Relaxed structures: Pm-3m NbIr3(111) on Pm-3m HfIr3(111)

1 cell of NbIr3(111) on 1 of HfIr3(111), with [01-1] along [10-1]; the film is strained by +1.0% and +1.0% in the plane and −0.3% along its normal. The learned potential PET-MAD placed the film on the substrate, for up to three pairs of terminations. DFT then relaxed up to 6 Å on each side of the interface, with the rest of the substrate held and the rest of the film rigid, and the same atoms of each slab alone.

The interface (6 Hf, 36 Ir and 6 Nb atoms), relaxed in r2SCAN+rVV10:
48
Lattice="5.5522 0 0 -2.7761 4.8083 0 0 0 38.4" pbc="T T F"
Ir 0.001 1.603 6.868
Hf 2.778 1.599 6.893
Ir -1.388 4.003 6.867
Ir 1.383 3.999 6.867
Ir 1.391 0.806 9.084
Ir 4.162 0.802 9.084
Hf -0.006 3.208 9.07
Ir 2.775 3.201 9.083
Hf 0 0 11.355
Ir 2.776 0 11.355
Ir -1.388 2.404 11.355
Ir 1.388 2.404 11.355
Ir -0.001 1.602 13.623
Hf 2.775 1.603 13.63
Ir -1.387 4.006 13.624
Ir 1.388 4.008 13.623
Ir 1.39 0.8 15.899
Ir 4.17 0.797 15.899
Hf 0.002 3.204 15.873
Ir 2.777 3.204 15.899
Hf -2.769 4.804 18.127
Ir 2.784 0.006 18.189
Ir 1.404 2.394 18.185
Ir 4.162 2.393 18.189
Ir 0.008 1.611 20.444
Nb 2.784 1.598 20.359
Ir -1.372 3.997 20.441
Ir 1.384 3.993 20.444
Nb 0.005 3.202 22.628
Ir 1.391 0.795 22.661
Ir 4.171 0.796 22.66
Ir 2.782 3.204 22.661
Ir 2.783 0 24.893
Ir 1.394 2.399 24.894
Ir 4.167 2.395 24.893
Nb -2.77 4.804 24.886
Ir 0.005 1.6 27.12
Nb 2.782 1.598 27.12
Ir -1.382 4.003 27.12
Ir 1.394 4.001 27.119
Ir 1.391 0.793 29.369
Ir 4.173 0.794 29.368
Nb 0.003 3.199 29.415
Ir 2.781 3.205 29.367
Ir -1.345 2.418 31.531
Ir 1.361 2.421 31.532
Nb -2.768 4.806 31.542
Ir 0.01 4.762 31.532

The strained slab of Pm-3m NbIr3(111) alone (18 Ir and 6 Nb atoms), relaxed in r2SCAN+rVV10:
24
Lattice="5.5522 0 0 -2.7761 4.8083 0 0 0 25.6" pbc="T T F"
Ir -0.01 1.639 7.273
Nb 2.756 1.611 7.276
Ir -1.353 3.983 7.272
Ir 1.349 3.993 7.273
Ir 1.397 0.802 9.441
Ir 4.156 0.803 9.442
Nb 0.002 3.201 9.371
Ir 2.777 3.193 9.441
Ir 2.772 0.003 11.674
Nb 5.546 0.001 11.702
Ir 1.384 2.404 11.672
Ir 4.157 2.401 11.674
Ir -0.001 1.602 13.905
Nb 2.776 1.6 13.905
Ir -1.388 4.004 13.905
Ir 1.388 4.003 13.904
Ir 1.385 0.795 16.154
Ir 4.168 0.796 16.154
Nb -0.003 3.201 16.2
Ir 2.775 3.207 16.152
Ir -1.351 2.42 18.316
Ir 1.355 2.422 18.317
Nb -2.774 4.808 18.327
Ir 0.004 4.764 18.317
